Relaxed point defects in C2H3ON2 (Cmcm)

Each is one defect in a periodic cell, named by the atoms that it adds and removes. Nearby atoms may have rearranged, and its site needn't be the most stable one. Unless it was free, the lattice is the bulk crystal's, which may come from another functional.

One O vacancy (C32H48N32O15, charge -2), loosely relaxed in r2SCAN+rVV10:
127
Lattice="7.4033 -6.9974 0 -7.4033 -6.9974 0 0 0 -10.5477" pbc="T T T"
O -3.718 -5.511 -10.259
O -0.03 -8.909 -10.174
O 0.033 -1.915 -10.154
O 3.716 -5.45 -10.139
C -3.695 -9.102 -9.872
C -0.009 -5.579 -9.806
C 0.008 -12.622 -9.745
C 3.695 -9.041 -9.708
H -1.635 -9.337 -9.553
H 2.015 -5.989 -9.48
H -5.335 -5.79 -9.458
H -2.075 -5.718 -9.517
H 1.647 -2.321 -9.54
H 1.659 -9.352 -9.436
H 5.379 -6.002 -9.431
H -1.67 -2.314 -9.419
N -2.587 -9.464 -9.179
N -4.802 -9.448 -9.169
N 1.056 -6.081 -9.132
N 6.332 -6.08 -9.063
N -1.14 -5.794 -9.085
N 1.133 -12.877 -9.034
N 2.591 -9.405 -9.019
N 4.802 -9.361 -9
H 2.537 -11.201 -7.945
H -2.472 -11.148 -7.928
C -2.912 -10.15 -7.943
H -1.42 -7.491 -7.878
C 0.68 -6.701 -7.872
C -0.882 -6.541 -7.859
H -2.504 -4.163 -7.938
H 2.48 -4.15 -7.935
C 2.922 -3.152 -7.941
C 2.925 -10.192 -7.819
H 1.038 -7.731 -7.816
H 6.314 -7.735 -7.75
H -6.011 -7.525 -7.754
C 6.703 -6.718 -7.812
C -6.556 -6.581 -7.792
C -2.928 -3.169 -7.81
N -4.804 -9.439 -6.726
N -2.584 -9.427 -6.736
N 1.077 -5.955 -6.707
N -1.075 -12.967 -6.613
N 1.078 -12.81 -6.554
N 2.561 -9.582 -6.569
N -1.151 -5.832 -6.621
N -2.596 -2.556 -6.551
H -1.64 -9.387 -6.307
H 2.013 -6.009 -6.296
H 5.363 -5.96 -6.278
H -2.157 -5.594 -6.268
H 1.652 -2.386 -6.309
H 1.652 -9.871 -6.215
H -5.351 -5.622 -6.227
H -1.69 -2.838 -6.183
C -3.693 -9.091 -6.026
C 0.002 -5.538 -5.972
C -0.046 -12.495 -5.886
O -3.649 -5.19 -5.929
O 3.707 -5.437 -5.713
O 0.098 -2.075 -5.681
C 3.678 -9.74 -5.6
O -0.106 -9.099 -5.625
C -3.701 -4.241 -4.964
O -3.691 -8.56 -4.895
O 0.112 -4.977 -4.859
O 3.657 -8.79 -4.623
C 3.734 -4.915 -4.583
C 0.001 -1.507 -4.574
C -0.004 -8.473 -4.548
H 1.671 -11.061 -4.413
H -1.616 -11.628 -4.334
H 2.146 -8.375 -4.266
H 5.271 -8.384 -4.28
H -5.395 -8.028 -4.271
H -2.016 -7.992 -4.255
H 1.688 -4.624 -4.259
H -1.687 -4.137 -4.319
N 2.539 -11.428 -4.025
N -2.607 -4.4 -3.971
N 1.146 -8.139 -3.915
N 4.867 -4.611 -3.879
N 2.645 -4.549 -3.863
N -1.147 -1.204 -3.919
N -1.082 -8.032 -3.832
N 1.082 -1.104 -3.839
H -6.346 -6.292 -2.788
H -1.056 -6.23 -2.765
C -2.84 -10.891 -2.653
C 2.87 -10.842 -2.744
H -2.371 -9.905 -2.654
C 6.529 -7.458 -2.706
C 0.875 -7.397 -2.698
C -6.715 -7.316 -2.697
C -0.689 -7.255 -2.685
H 5.997 -6.505 -2.717
H 1.404 -6.444 -2.703
C -2.983 -3.787 -2.729
C 2.993 -3.844 -2.653
H 2.586 -2.831 -2.662
H 2.428 -9.858 -2.595
H -2.619 -2.768 -2.602
N -4.84 -4.681 -1.568
N 1.144 -8.118 -1.461
N -2.631 -4.562 -1.529
N -1.141 -1.168 -1.461
N -6.345 -7.897 -1.419
N -1.058 -7.851 -1.413
N 4.858 -4.614 -1.43
N 2.641 -4.531 -1.426
H 1.642 -11.713 -1.124
H -5.384 -8.001 -1.078
H -2.019 -7.978 -1.079
H -1.697 -4.6 -1.116
H -1.605 -11.708 -1.014
H 2.081 -8.215 -1.038
H 5.325 -8.243 -1.034
H 1.688 -4.617 -1.044
C -3.727 -4.96 -0.846
C 0.014 -8.345 -0.745
C 3.736 -4.917 -0.723
C -0.012 -1.377 -0.738
O -3.694 -8.557 -0.452
O 0.041 -5.018 -0.379
O -0.03 -12.066 -0.323
O 3.694 -8.485 -0.295

One O vacancy (C32H48N32O15, charge -1, atomic moments summing to 0.6 μB), loosely relaxed in r2SCAN+rVV10:
127
Lattice="7.4033 -6.9974 0 -7.4033 -6.9974 0 0 0 -10.5477" pbc="T T T"
O -3.713 -5.481 -10.195
O 3.719 -5.457 -10.15
O -0.019 -8.917 -10.14
O 0.022 -1.929 -10.129
C -3.696 -9.104 -9.854
C 0.003 -12.597 -9.768
C 3.697 -9.08 -9.785
C 0.001 -5.567 -9.835
H -1.635 -9.352 -9.535
H 1.647 -9.368 -9.488
H 2.047 -5.911 -9.524
H 5.361 -5.939 -9.478
H -5.347 -5.817 -9.452
H -2.062 -5.776 -9.532
H -1.657 -2.348 -9.472
H 1.646 -2.328 -9.522
N -2.588 -9.465 -9.159
N 1.092 -5.998 -9.154
N 2.591 -9.456 -9.098
N -4.803 -9.442 -9.149
N 4.801 -9.432 -9.084
N 6.309 -6.022 -9.092
N -1.119 -5.85 -9.12
N 1.114 -12.887 -9.043
H 2.494 -11.172 -7.902
H -2.475 -11.149 -7.912
C -2.914 -10.151 -7.927
C 2.916 -10.168 -7.87
H 1.15 -7.679 -7.891
H -1.312 -7.564 -7.923
C 0.744 -6.666 -7.917
C 6.651 -6.689 -7.853
C -0.822 -6.589 -7.905
H -2.496 -4.164 -7.907
H 2.473 -4.143 -7.918
C -2.927 -3.164 -7.864
C 2.92 -3.148 -7.925
H 6.238 -7.698 -7.82
H -6.09 -7.557 -7.78
C -6.607 -6.597 -7.816
N 2.573 -9.466 -6.655
N -4.8 -9.433 -6.707
N -2.583 -9.429 -6.718
N -1.119 -5.896 -6.668
N 1.102 -5.944 -6.718
N 1.03 -12.843 -6.572
N 6.286 -5.957 -6.638
N -2.596 -2.475 -6.641
H -1.641 -9.399 -6.296
H 2.05 -5.919 -6.322
H 5.316 -5.915 -6.314
H -2.084 -5.735 -6.301
H 1.656 -2.378 -6.297
H 1.645 -9.582 -6.245
H -5.413 -5.698 -6.227
H -1.667 -2.577 -6.228
C -3.69 -9.088 -6.006
C 0.012 -5.562 -5.998
C -0.086 -12.506 -5.9
C 3.687 -9.349 -5.816
O -3.69 -5.32 -5.836
O 3.678 -5.456 -5.721
O 0.062 -2.052 -5.664
O -0.056 -9.073 -5.614
O -3.685 -8.555 -4.875
O 0.06 -5.008 -4.876
C -3.714 -4.603 -4.768
O 3.683 -8.649 -4.74
C 3.713 -4.927 -4.591
C 0.021 -1.485 -4.55
C -0.017 -8.464 -4.52
H -1.631 -11.666 -4.351
H 1.675 -11.243 -4.394
H 5.339 -8.265 -4.26
H 1.672 -4.615 -4.258
H -1.681 -4.42 -4.291
H 2.075 -8.243 -4.243
H -5.35 -8.102 -4.248
H -2.056 -8.088 -4.23
N 2.538 -11.526 -3.933
N 1.112 -8.087 -3.872
N 4.851 -4.629 -3.899
N -2.617 -4.524 -3.895
N 2.63 -4.548 -3.873
N -1.106 -1.152 -3.875
N -1.112 -8.064 -3.82
N 1.116 -1.12 -3.828
C -2.848 -10.909 -2.669
C 2.877 -10.85 -2.694
H -2.368 -9.928 -2.674
C 0.811 -7.358 -2.658
C 6.593 -7.413 -2.666
C -6.648 -7.347 -2.659
H 1.292 -6.379 -2.667
H 6.106 -6.437 -2.684
H -6.233 -6.339 -2.725
H -1.172 -6.29 -2.706
C -2.965 -3.819 -2.687
C 2.987 -3.848 -2.66
H -2.563 -2.806 -2.652
H 2.586 -2.834 -2.664
H 2.435 -9.855 -2.632
C -0.755 -7.297 -2.648
N -4.835 -4.607 -1.484
N -2.625 -4.522 -1.457
N 1.115 -8.069 -1.43
N -6.305 -7.971 -1.397
N -1.096 -7.936 -1.393
N 4.857 -4.63 -1.448
N 2.641 -4.536 -1.434
N -1.115 -1.11 -1.429
H 1.633 -11.672 -1.068
H -1.678 -4.593 -1.071
H -1.605 -11.703 -1.031
H 2.061 -8.162 -1.029
H 5.343 -8.187 -1.027
H -5.348 -8.072 -1.035
H -2.053 -8.058 -1.037
H 1.688 -4.606 -1.05
C -3.723 -4.921 -0.773
C -0.002 -8.363 -0.717
C 3.737 -4.925 -0.735
C 0.004 -1.392 -0.714
O -3.691 -8.553 -0.433
O 3.693 -8.514 -0.361
O 0.028 -5.006 -0.407
O -0.011 -12.042 -0.347

One O vacancy (C32H48N32O15, charge +1, atomic moments summing to 0.6 μB), loosely relaxed in r2SCAN+rVV10:
127
Lattice="7.4033 -6.9974 0 -7.4033 -6.9974 0 0 0 -10.5477" pbc="T T T"
O 0.008 -1.936 -10.152
O 0.01 -8.92 -10.089
O -3.738 -5.471 -10.135
O 3.72 -5.476 -10.135
C -3.709 -9.065 -9.851
C 3.726 -9.065 -9.852
C -0.008 -12.545 -9.815
C -0.009 -5.595 -9.811
H -1.648 -9.334 -9.525
H 1.665 -9.331 -9.527
H -2.067 -5.887 -9.511
H 2.048 -5.88 -9.507
H -5.344 -5.838 -9.512
H 5.326 -5.85 -9.52
H -1.62 -2.346 -9.548
H 1.636 -2.346 -9.549
N -2.603 -9.423 -9.15
N 2.62 -9.425 -9.153
N -1.123 -12.932 -9.125
N 1.106 -12.917 -9.115
N -4.82 -9.405 -9.148
N 4.836 -9.4 -9.144
N -1.121 -5.945 -9.114
N 1.102 -5.934 -9.108
H -2.511 -11.139 -7.95
H 2.524 -11.134 -7.945
C -2.933 -10.133 -7.936
C 2.948 -10.129 -7.936
H -1.237 -7.675 -7.936
H 1.22 -7.673 -7.943
H -6.154 -7.627 -7.89
H 6.137 -7.63 -7.885
C -0.791 -6.68 -7.913
C 0.774 -6.679 -7.912
C -6.628 -6.647 -7.937
C 6.609 -6.649 -7.941
H -2.429 -4.101 -7.921
H 2.442 -4.1 -7.916
C -2.889 -3.111 -7.926
C 2.904 -3.111 -7.927
N -1.134 -12.915 -6.661
N 1.112 -12.922 -6.652
N -4.809 -9.387 -6.706
N -2.593 -9.446 -6.707
N 2.607 -9.434 -6.711
N 4.824 -9.394 -6.703
N -1.116 -6.005 -6.672
N 1.098 -6.014 -6.665
H -1.651 -9.448 -6.294
H 1.667 -9.439 -6.297
H -2.068 -5.9 -6.309
H 2.051 -5.901 -6.306
H -5.324 -5.765 -6.275
H 5.301 -5.765 -6.282
H -1.634 -2.333 -6.296
H 1.65 -2.328 -6.298
C -0.012 -12.601 -6.091
C -3.695 -9.078 -6.001
C 3.71 -9.077 -6
C -0.009 -5.666 -5.964
O -3.798 -5.374 -5.717
O 3.779 -5.376 -5.717
O 0.007 -1.934 -5.683
O 0.007 -9.403 -5.486
O -3.682 -8.547 -4.865
O 3.697 -8.546 -4.865
O -0.009 -5.121 -4.834
C -3.741 -4.867 -4.574
C 3.722 -4.872 -4.572
C 0.008 -1.38 -4.558
C 0.007 -8.664 -4.46
H 1.755 -11.128 -4.354
H -1.763 -11.156 -4.348
H -1.671 -4.774 -4.254
H 1.652 -4.764 -4.255
H -2.049 -8.288 -4.227
H 2.062 -8.29 -4.225
H -5.334 -8.133 -4.235
H 5.351 -8.107 -4.243
N -6.287 -8.024 -3.861
N 6.306 -7.977 -3.882
N -2.619 -4.634 -3.867
N 2.601 -4.625 -3.868
N -2.585 -11.471 -3.845
N 2.568 -11.459 -3.846
N -1.101 -8.217 -3.824
N 1.116 -8.23 -3.815
H -1.227 -6.441 -2.707
H 1.239 -6.44 -2.72
C -2.986 -10.799 -2.614
C 2.97 -10.794 -2.613
H -2.616 -9.776 -2.6
H 2.602 -9.77 -2.594
C -0.776 -7.432 -2.649
C 0.79 -7.43 -2.648
C -6.607 -7.309 -2.64
C 6.629 -7.305 -2.641
H -6.154 -6.315 -2.648
H 6.181 -6.31 -2.616
C -2.872 -3.91 -2.631
C 2.856 -3.91 -2.629
H -2.354 -2.949 -2.638
H 2.34 -2.948 -2.629
N -2.627 -11.502 -1.408
N 2.611 -11.502 -1.41
N -1.098 -8.078 -1.396
N 1.115 -8.059 -1.388
N -6.287 -8.007 -1.417
N 2.566 -4.654 -1.425
N -2.582 -4.646 -1.423
N -1.097 -1.044 -1.438
H -1.681 -11.535 -1.016
H 1.664 -11.535 -1.018
H -5.333 -8.102 -1.036
H -2.052 -8.144 -1.012
H 2.07 -8.13 -1.007
H 5.355 -8.12 -1.048
H -1.636 -4.727 -1.018
H 1.619 -4.731 -1.019
C 0.009 -8.401 -0.682
C -3.705 -4.926 -0.713
C 3.689 -4.931 -0.714
C 0.01 -1.383 -0.728
O -0.008 -11.965 -0.368
O -3.703 -8.514 -0.43
O 3.722 -8.514 -0.429
O -0.009 -5.044 -0.388

One N vacancy (C32H48N31O16, charge -1), loosely relaxed in r2SCAN+rVV10:
127
Lattice="7.4033 -6.9974 0 -7.4033 -6.9974 0 0 0 -10.5477" pbc="T T T"
O -0.031 -8.943 -10.124
O -3.632 -5.436 -10.148
O 3.736 -5.44 -10.146
O -0.042 -1.942 -10.113
C 0.13 -12.353 -10.038
C -3.732 -9.118 -9.82
C 3.664 -9.12 -9.821
C 0.023 -5.575 -9.832
H 1.127 -12.59 -9.615
H -1.669 -9.38 -9.522
H 1.617 -9.422 -9.511
H 2.08 -5.856 -9.52
H -2.048 -5.818 -9.533
H 5.585 -5.625 -9.518
H -1.671 -2.336 -9.505
H 1.617 -2.328 -9.457
N -0.839 -12.678 -9.208
N -2.616 -9.462 -9.129
N 2.564 -9.491 -9.117
N -1.09 -5.933 -9.149
N 1.128 -5.948 -9.136
N -2.626 -2.493 -9.149
N 2.575 -2.504 -9.127
H 6.307 -7.414 -8.099
H 2.491 -11.253 -7.951
C -0.508 -13.499 -7.928
H -2.459 -11.14 -7.874
C -2.926 -10.156 -7.899
C 2.903 -10.237 -7.916
H 1.23 -7.671 -7.938
H -1.225 -7.644 -7.941
C -0.771 -6.653 -7.934
C 0.796 -6.671 -7.925
H -2.459 -4.163 -7.891
H 2.492 -4.195 -7.896
C -2.933 -3.182 -7.917
C 2.913 -3.19 -7.898
H -6.112 -7.694 -7.844
C -6.441 -6.663 -7.727
N -0.959 -12.796 -6.74
N 2.561 -9.559 -6.682
N -2.616 -9.414 -6.696
N 4.77 -9.424 -6.717
N -1.09 -5.953 -6.707
N 1.125 -5.98 -6.697
N 2.574 -2.501 -6.671
N -6.237 -6.194 -6.366
H 5.478 -5.814 -6.407
H 1.61 -9.463 -6.305
H -1.672 -9.361 -6.29
H -2.041 -5.856 -6.314
H 2.079 -5.892 -6.311
H -1.684 -2.32 -6.328
H 1.616 -2.348 -6.329
C -3.732 -9.087 -5.996
C 3.656 -9.122 -6.009
H -5.297 -5.959 -6.039
C 0.017 -5.621 -6.001
C 0.078 -12.649 -5.839
O -0.028 -8.955 -5.684
O 3.705 -5.492 -5.712
O -3.608 -5.435 -5.667
O -0.054 -2.069 -5.624
O -3.735 -8.515 -4.879
O 3.642 -8.548 -4.894
O 0.017 -5.085 -4.868
O -0.007 -12.027 -4.721
C -0.03 -8.415 -4.555
C -3.642 -4.868 -4.552
C 3.709 -4.935 -4.59
C -0.043 -1.483 -4.522
H -1.621 -11.667 -4.262
H -2.088 -8.128 -4.254
H 1.65 -4.674 -4.277
H 1.672 -11.672 -4.223
H -5.402 -8.209 -4.23
H 2.024 -8.157 -4.245
H 5.315 -8.107 -4.247
H -1.599 -4.563 -4.234
N -1.138 -8.055 -3.86
N 6.262 -8.04 -3.853
N -4.767 -4.557 -3.861
N 2.596 -4.609 -3.877
N 4.811 -4.554 -3.902
N -2.551 -4.457 -3.861
N 1.076 -8.076 -3.847
N 1.072 -1.212 -3.787
C -2.928 -10.862 -2.673
H -2.501 -9.858 -2.669
H -6.176 -6.403 -2.711
C 2.91 -3.888 -2.663
H 2.45 -2.899 -2.668
C 2.937 -10.842 -2.634
H 2.457 -9.862 -2.635
C -6.637 -7.388 -2.629
C -0.815 -7.354 -2.635
C 0.753 -7.357 -2.633
C 6.605 -7.346 -2.632
H -1.256 -6.356 -2.628
H 1.199 -6.362 -2.641
H 6.19 -6.339 -2.628
C -2.903 -3.783 -2.632
H -2.499 -2.771 -2.618
N 4.816 -4.567 -1.456
N -1.14 -8.066 -1.414
N 1.076 -8.054 -1.406
N 6.266 -8.055 -1.41
N -6.324 -8.004 -1.359
N -4.773 -4.567 -1.423
N 2.601 -4.593 -1.436
N -2.558 -4.5 -1.43
H -1.614 -11.62 -1.088
H 1.663 -11.645 -1.071
H -5.372 -8.119 -0.983
H -2.09 -8.144 -1.022
H 2.025 -8.139 -1.013
H 5.318 -8.114 -1.016
H 1.66 -4.638 -1.021
H -1.612 -4.55 -1.033
C -0.032 -8.406 -0.708
C -3.655 -4.889 -0.716
C 3.722 -4.913 -0.736
C -0.034 -1.384 -0.686
O -0.019 -11.833 -0.639
O -3.733 -8.563 -0.397
O 3.651 -8.537 -0.384
O 0.028 -5.003 -0.4

One N vacancy (C32H48N31O16, charge -3), loosely relaxed in r2SCAN+rVV10:
127
Lattice="7.4033 -6.9974 0 -7.4033 -6.9974 0 0 0 -10.5477" pbc="T T T"
C 0.025 -6.244 -10.223
O -3.769 -5.541 -10.163
O 3.873 -5.521 -10.147
O -0.057 -1.957 -10.143
C 0.154 -12.364 -10.028
C -3.74 -9.075 -9.863
O -0.029 -8.692 -9.896
C 3.662 -9.103 -9.848
H 1.155 -12.572 -9.606
H -1.603 -9.138 -9.56
H 2.066 -6.397 -9.622
H -2.02 -6.253 -9.613
H 1.535 -9.195 -9.544
H 5.613 -5.667 -9.52
H -1.714 -2.508 -9.521
H 1.644 -2.493 -9.506
N -1.086 -6.053 -9.253
N 1.157 -6.117 -9.258
N -0.812 -12.699 -9.188
N -2.586 -9.358 -9.205
N 2.517 -9.433 -9.198
N -2.667 -2.55 -9.143
N 2.601 -2.532 -9.143
H 2.301 -11.164 -7.998
C 2.794 -10.183 -7.981
C -2.848 -10.071 -7.97
H 6.327 -7.391 -8.033
C -0.757 -6.693 -8.009
C 0.795 -6.722 -8.004
H -2.651 -4.297 -7.996
H 2.649 -4.278 -8.004
C -3.041 -3.28 -7.964
C 2.995 -3.244 -7.959
C -0.492 -13.461 -7.901
H -2.3 -11.013 -7.946
H -1.184 -7.689 -7.901
H 1.182 -7.732 -7.877
H -6.073 -7.64 -7.842
C -6.416 -6.616 -7.689
N -1.08 -5.915 -6.806
N 1.132 -5.937 -6.806
N -0.946 -12.729 -6.722
N 2.508 -9.473 -6.74
N -2.596 -9.322 -6.748
N -2.686 -2.613 -6.722
N 2.609 -2.626 -6.7
H -2.011 -5.85 -6.385
H 2.067 -5.877 -6.392
H 5.487 -5.729 -6.398
H -1.729 -2.478 -6.377
H 1.643 -2.473 -6.392
H 1.571 -9.366 -6.326
H -1.666 -9.255 -6.307
N -6.239 -6.199 -6.31
C 0.028 -5.587 -6.107
C 3.633 -9.165 -6.046
C -3.732 -9.107 -6.037
H -5.304 -5.954 -5.974
C 0.076 -12.633 -5.796
O 3.743 -5.449 -5.665
O -0.048 -8.984 -5.575
O -3.63 -5.419 -5.634
O -0.076 -2.062 -5.649
O 0.031 -5.04 -4.969
O 3.666 -8.576 -4.938
O -3.783 -8.535 -4.921
O -0.02 -12.022 -4.675
C 3.702 -4.887 -4.546
C -3.622 -4.844 -4.523
C -0.06 -1.481 -4.546
C -0.041 -8.434 -4.441
H 5.298 -8.123 -4.263
H -1.658 -11.516 -4.206
H 1.715 -11.536 -4.183
H -5.419 -8.243 -4.247
H 1.998 -8.165 -4.175
H -2.072 -8.121 -4.155
H 1.637 -4.77 -4.247
H -1.569 -4.671 -4.212
N -2.635 -11.367 -3.891
N 2.685 -11.383 -3.868
N 6.248 -8.02 -3.882
N 2.571 -4.693 -3.814
N -2.508 -4.565 -3.8
N 1.054 -1.219 -3.806
N -1.141 -8.081 -3.735
N 1.071 -8.105 -3.745
H -6.188 -6.404 -2.73
H -1.186 -6.281 -2.672
H 1.178 -6.317 -2.671
C -3.012 -10.778 -2.617
C 3.028 -10.767 -2.596
C -6.65 -7.39 -2.648
C 6.59 -7.343 -2.647
H 6.183 -6.332 -2.63
C -2.809 -3.861 -2.563
C 2.832 -3.949 -2.591
H 2.288 -3.003 -2.602
H -2.315 -2.889 -2.558
H 2.63 -9.752 -2.533
H -2.664 -9.746 -2.546
C -0.794 -7.289 -2.543
C 0.757 -7.313 -2.548
N -2.601 -11.532 -1.464
N 6.254 -8.066 -1.436
N 2.587 -4.665 -1.353
N -4.756 -4.543 -1.449
N 1.066 -1.01 -1.384
N -1.145 -7.885 -1.282
N 1.096 -7.934 -1.297
N -2.532 -4.587 -1.346
H -1.638 -11.511 -1.086
H 1.685 -11.531 -1.084
H -5.383 -8.127 -0.993
H 5.306 -8.125 -1.022
H 1.599 -4.883 -0.988
H -1.556 -4.806 -0.999
H 2.013 -7.682 -0.935
H -2.049 -7.596 -0.911
O 0.053 -5.301 -0.653
C -3.683 -4.951 -0.698
C 3.748 -4.959 -0.707
C -0.045 -1.399 -0.711
O -0.015 -11.873 -0.63
O -3.836 -8.51 -0.425
O 3.748 -8.489 -0.387
C -0.013 -7.745 -0.322

One N vacancy (C32H48N31O16, charge -2, atomic moments summing to 0.6 μB), loosely relaxed in r2SCAN+rVV10:
127
Lattice="7.4033 -6.9974 0 -7.4033 -6.9974 0 0 0 -10.5477" pbc="T T T"
C 0.031 -6.265 -10.231
O -0.035 -1.931 -10.155
O -3.832 -5.487 -10.112
O 3.91 -5.503 -10.136
C 0.138 -12.419 -9.947
C -3.73 -9.04 -9.86
O -0.014 -8.718 -9.891
C 3.68 -9.055 -9.836
H -1.59 -9.13 -9.555
H 2.058 -6.434 -9.624
H -2.012 -6.284 -9.624
H 1.152 -12.577 -9.544
H 1.541 -9.153 -9.536
H 5.574 -5.802 -9.537
H -1.705 -2.509 -9.533
H 1.664 -2.515 -9.547
N -1.084 -6.059 -9.265
N 1.16 -6.119 -9.264
N -0.855 -12.875 -9.177
N 2.532 -9.384 -9.19
N -2.581 -9.35 -9.209
N 4.761 -9.476 -9.117
N -4.809 -9.444 -9.12
H -5.885 -7.502 -8.133
H 2.63 -4.246 -8.051
H 2.308 -11.096 -7.987
H -2.319 -11.013 -7.959
C -2.853 -10.062 -7.977
C 2.81 -10.124 -7.975
H 6.229 -7.543 -7.986
C -0.76 -6.687 -8.012
C 0.792 -6.713 -8.007
H -2.648 -4.262 -8.023
C -3.028 -3.241 -7.958
C 2.989 -3.218 -7.968
H -1.179 -7.685 -7.894
H 1.179 -7.721 -7.865
C 6.798 -6.606 -7.916
C -6.553 -6.808 -7.648
N -2.599 -9.316 -6.751
N -1.085 -5.896 -6.814
N 1.127 -5.913 -6.815
N -1.006 -12.844 -6.733
N 2.53 -9.416 -6.733
N -2.666 -2.619 -6.697
N 2.608 -2.627 -6.697
N -6.235 -6.151 -6.475
H -2.013 -5.865 -6.386
H 2.059 -5.865 -6.398
H 5.429 -5.743 -6.394
H 1.645 -2.513 -6.364
H 1.59 -9.302 -6.322
H -1.665 -9.232 -6.319
H -1.709 -2.509 -6.344
H -5.276 -5.975 -6.118
C 0.023 -5.573 -6.11
C 3.657 -9.15 -6.025
C -3.732 -9.111 -6.032
C 0.049 -12.604 -5.905
O 3.788 -5.431 -5.663
O -0.052 -2.014 -5.659
O -0.04 -9.008 -5.576
O -3.714 -5.458 -5.622
O 0.023 -5.035 -4.968
O 3.695 -8.579 -4.909
O -3.782 -8.547 -4.913
O 0.016 -12.006 -4.807
C -0.045 -1.431 -4.552
C -3.663 -4.884 -4.506
C 3.716 -4.879 -4.538
C -0.029 -8.463 -4.437
H 5.303 -8.136 -4.253
H 1.714 -11.471 -4.177
H -1.679 -11.412 -4.203
H -5.39 -8.212 -4.24
H 2.008 -8.186 -4.167
H -1.596 -4.768 -4.218
H 1.648 -4.819 -4.239
H -2.059 -8.144 -4.148
N -2.645 -11.321 -3.875
N 6.256 -7.998 -3.886
N 2.676 -11.376 -3.841
N -2.532 -4.666 -3.793
N 2.581 -4.729 -3.805
N 1.068 -1.112 -3.841
N -1.128 -8.116 -3.727
N 1.081 -8.142 -3.736
C -6.646 -7.336 -2.652
C 6.59 -7.316 -2.652
H -6.193 -6.344 -2.698
H -1.174 -6.315 -2.662
H 1.186 -6.349 -2.665
C 3.054 -10.757 -2.58
C -3.042 -10.741 -2.604
H 6.161 -6.312 -2.634
C 2.811 -3.973 -2.576
C -2.791 -3.929 -2.56
H -2.246 -2.984 -2.568
H 2.23 -3.048 -2.59
H -2.729 -9.699 -2.529
H 2.704 -9.725 -2.532
C -0.784 -7.322 -2.532
C 0.767 -7.345 -2.538
N -2.604 -11.489 -1.458
N 2.634 -11.497 -1.424
N -6.327 -7.987 -1.406
N 6.264 -8.038 -1.442
N 1.108 -7.966 -1.286
N -1.135 -7.922 -1.272
N -2.547 -4.654 -1.332
N 2.585 -4.696 -1.338
H -1.666 -11.403 -1.054
H 1.694 -11.407 -1.03
H -5.371 -8.104 -1.018
H 5.315 -8.113 -1.029
H -1.57 -4.866 -0.979
H 1.594 -4.925 -0.975
H 2.024 -7.701 -0.928
H -2.033 -7.615 -0.906
O 0.055 -5.318 -0.656
C -3.71 -4.935 -0.668
C 3.758 -4.947 -0.699
C -0.033 -1.376 -0.726
O -0.022 -11.873 -0.506
O -3.829 -8.478 -0.421
O 3.775 -8.461 -0.383
C -0.003 -7.765 -0.317
